Relaxed structures: I-42d CuInS2(110) on P-4m2 CdZnTe2(100) [zincblende (110)]

2 cells of CuInS2(110) on 3 of CdZnTe2(100), with [1-10] along [011]; the film is strained by +0.3% and −2.0% in the plane and +1.1% along its normal. The learned potential PET-MAD placed the film on the substrate, for up to three pairs of terminations. DFT then relaxed up to 6 Å on each side of the interface, with the rest of the substrate held and the rest of the film rigid, and the same atoms of each slab alone.

The strained slab of I-42d CuInS2(110) alone (24 Cu, 24 In and 48 S atoms), relaxed in r2SCAN+rVV10:
96
Lattice="4.4305 6.3806 0 -8.861 6.3806 0 0 0 35.84" pbc="T T F"
S -0.891 5.406 6.904
S -3.107 11.787 6.904
S -5.549 8.382 7.007
S 1.096 8.382 7.007
In -2.877 4.326 7.607
In -5.092 10.706 7.607
Cu -7.474 7.45 7.692
Cu -0.829 7.45 7.692
Cu -0.165 4.574 8.888
Cu -2.38 10.955 8.887
S 0.03 2.237 9.011
S -2.185 8.618 9.011
In -4.446 7.588 9.068
In 2.2 7.587 9.068
S -4.553 5.131 9.216
S 2.093 5.131 9.216
S -1.164 5.199 10.909
S -3.379 11.58 10.909
Cu -3.336 4.451 11.047
Cu -5.551 10.831 11.047
In -7.76 7.681 11.052
In -1.114 7.681 11.052
S -5.446 8.543 11.152
S 1.199 8.543 11.152
S -4.353 5.367 12.894
S 2.292 5.367 12.894
In -0.014 4.475 12.999
Cu -4.443 7.659 13.005
Cu 2.203 7.659 13.005
In -2.229 10.856 12.999
S -0.055 1.997 13.122
S -2.27 8.377 13.122
S -5.595 8.378 14.854
S 1.05 8.378 14.854
In -3.336 4.476 14.976
Cu -7.768 7.657 14.976
Cu -1.122 7.657 14.976
In -5.552 10.857 14.976
S -1.029 5.366 15.082
S -3.244 11.746 15.082
S 0.077 2.177 16.825
S -2.138 8.557 16.825
Cu -0.013 4.468 16.936
In -4.445 7.666 16.931
In 2.201 7.666 16.931
Cu -2.228 10.849 16.936
S -4.486 5.187 17.054
S 2.16 5.187 17.054
S -1.165 5.188 18.785
S -3.38 11.568 18.785
Cu -3.337 4.467 18.907
In -7.767 7.666 18.907
In -1.121 7.666 18.907
Cu -5.553 10.847 18.907
S -5.459 8.556 19.014
S 1.186 8.556 19.014
S -4.353 5.367 20.756
S 2.292 5.367 20.756
In -0.014 4.475 20.862
Cu -4.443 7.659 20.868
Cu 2.203 7.659 20.868
In -2.229 10.856 20.862
S -0.055 1.997 20.985
S -2.27 8.377 20.985
S -5.595 8.378 22.717
S 1.05 8.378 22.717
In -3.336 4.476 22.839
Cu -7.768 7.657 22.838
Cu -1.122 7.657 22.838
In -5.552 10.857 22.839
S -1.029 5.366 22.945
S -3.244 11.746 22.945
S 0.086 2.157 24.686
S -2.129 8.537 24.686
Cu -0.005 4.446 24.793
In -4.446 7.686 24.794
In 2.2 7.686 24.794
Cu -2.22 10.826 24.793
S -4.484 5.205 24.922
S 2.162 5.205 24.922
S -1.236 5.134 26.611
S -3.451 11.514 26.611
In -7.773 7.581 26.771
In -1.127 7.581 26.771
S -5.514 8.617 26.83
S 1.132 8.617 26.83
Cu -3.507 4.591 26.938
Cu 3.139 4.591 26.938
Cu -4.152 7.424 28.127
Cu 2.494 7.424 28.127
In 0.439 4.314 28.206
In -1.776 10.695 28.206
S -0.009 1.995 28.823
S -2.225 8.376 28.823
S -4.229 5.381 28.941
S 2.416 5.381 28.941

The interface (15 Cd, 24 Cu, 24 In, 48 S, 30 Te and 15 Zn atoms), relaxed in r2SCAN+rVV10:
156
Lattice="4.4305 6.3806 0 -8.861 6.3806 0 0 0 57.6" pbc="T T F"
Te -2.219 4.465 6.532
Te 2.211 4.465 6.532
Te -2.219 10.846 6.532
Cd -4.434 5.92 7.251
Cd -0.004 5.92 7.251
Cd -4.434 12.3 7.251
Zn -2.218 3.23 8.838
Zn 2.213 3.23 8.838
Zn -2.218 9.61 8.838
Te -0.003 1.747 8.897
Te -4.434 8.128 8.897
Te -0.003 8.128 8.897
Cd 0 0 11.101
Te -2.215 4.653 11.101
Te 2.215 4.653 11.101
Cd -4.43 6.381 11.101
Cd 0 6.381 11.101
Te -2.215 11.034 11.101
Te 0 1.727 13.317
Zn -2.215 3.19 13.317
Zn 2.215 3.19 13.317
Te -4.431 8.108 13.317
Te 0 8.108 13.317
Zn -2.215 9.571 13.317
Cd 0 0 15.532
Te -2.215 4.653 15.532
Te 2.215 4.653 15.532
Cd -4.43 6.381 15.532
Cd 0 6.381 15.532
Te -2.215 11.034 15.532
Te 0 1.727 17.747
Zn -2.215 3.19 17.747
Zn 2.215 3.19 17.747
Te -4.431 8.108 17.747
Te 0 8.108 17.747
Zn -2.215 9.571 17.747
Cd 0 0 19.962
Te -2.215 4.653 19.962
Te 2.215 4.653 19.962
Cd -4.43 6.381 19.962
Cd 0 6.381 19.962
Te -2.215 11.034 19.962
Te -0.013 1.766 22.095
Zn -2.242 3.201 22.155
Zn 2.209 3.186 22.177
Te -4.45 8.097 22.197
Te -0.013 8.112 22.196
Zn -2.226 9.63 22.24
Cd -8.654 6.285 24.167
Te -2.329 4.845 24.27
Te 2.284 4.704 24.365
Cd 0.054 6.33 24.361
Cd -4.765 6.358 24.382
Te -2.244 10.768 24.592
Zn -2.091 2.863 25.85
Te 0.04 1.623 26.333
Zn 1.936 3.355 26.615
Te -4.732 8.132 26.67
Te 0.269 7.869 26.794
Zn -2.197 8.444 27.469
S 1.522 4.308 28.89
S -5.02 4.362 29.036
In -4.939 6.835 29.2
In 1.668 6.854 29.156
S -0.493 1.163 29.503
S -2.599 7.583 29.555
Cu -0.315 3.335 29.76
Cu -2.468 9.806 29.766
S -1.619 4.519 31.14
In -6.19 9.956 31.069
S -3.875 10.882 31.134
In -3.934 3.593 31.165
Cu -8.365 6.78 31.337
S -6.193 7.481 31.264
S 0.539 7.497 31.319
Cu -1.579 6.775 31.41
S -0.671 1.112 33.135
Cu -5.09 6.758 33.144
S -2.904 7.479 33.112
In -0.594 3.58 33.205
S 1.725 4.454 33.224
Cu 1.603 6.737 33.199
In -2.836 9.952 33.199
S -4.954 4.47 33.271
S -6.052 7.67 35.041
S 0.594 7.67 35.041
In -8.358 6.779 35.147
In -1.713 6.779 35.147
Cu -3.926 3.582 35.153
Cu -6.141 9.962 35.153
S -1.753 4.3 35.27
S -3.969 10.681 35.27
S -5.079 4.301 37.001
S 1.567 4.301 37.001
Cu -0.605 3.58 37.123
In -5.035 6.779 37.123
In 1.611 6.779 37.123
Cu -2.82 9.96 37.123
S -0.512 1.289 37.23
S -2.727 7.669 37.23
S -1.621 4.48 38.973
S -3.837 10.861 38.973
In -3.928 3.588 39.078
Cu -8.357 6.772 39.084
Cu -1.711 6.772 39.084
In -6.143 9.969 39.078
S -6.184 7.491 39.201
S 0.462 7.491 39.201
S -0.648 1.111 40.933
S -2.863 7.491 40.933
In -0.604 3.589 41.055
Cu -5.036 6.77 41.054
Cu 1.61 6.77 41.054
In -2.819 9.97 41.055
S -4.942 4.479 41.161
S 1.703 4.479 41.161
S -6.052 7.67 42.904
S 0.594 7.67 42.904
Cu -3.926 3.582 43.015
In -8.358 6.779 43.009
In -1.713 6.779 43.009
Cu -6.141 9.962 43.015
S -1.753 4.3 43.132
S -3.969 10.681 43.132
S -5.079 4.301 44.864
S 1.567 4.301 44.864
Cu -0.605 3.58 44.986
In -5.035 6.779 44.986
In 1.611 6.779 44.986
Cu -2.82 9.96 44.986
S -0.512 1.289 45.092
S -2.727 7.669 45.092
S -1.612 4.46 46.833
S -3.828 10.841 46.833
In -3.929 3.609 46.941
Cu -8.349 6.749 46.94
Cu -1.703 6.749 46.94
In -6.144 9.99 46.941
S -6.182 7.508 47.069
S 0.464 7.508 47.069
S -0.719 1.056 48.759
S -2.934 7.437 48.759
In -0.61 3.503 48.918
In -2.825 9.884 48.918
S -4.997 4.54 48.977
S 1.649 4.54 48.977
Cu -5.205 6.894 49.085
Cu 1.441 6.894 49.085
Cu -3.635 3.347 50.274
Cu -5.851 9.728 50.274
In -7.905 6.618 50.353
In -1.259 6.618 50.353
S -1.708 4.299 50.971
S -3.923 10.679 50.971
S -5.928 7.684 51.088
S 0.718 7.684 51.088
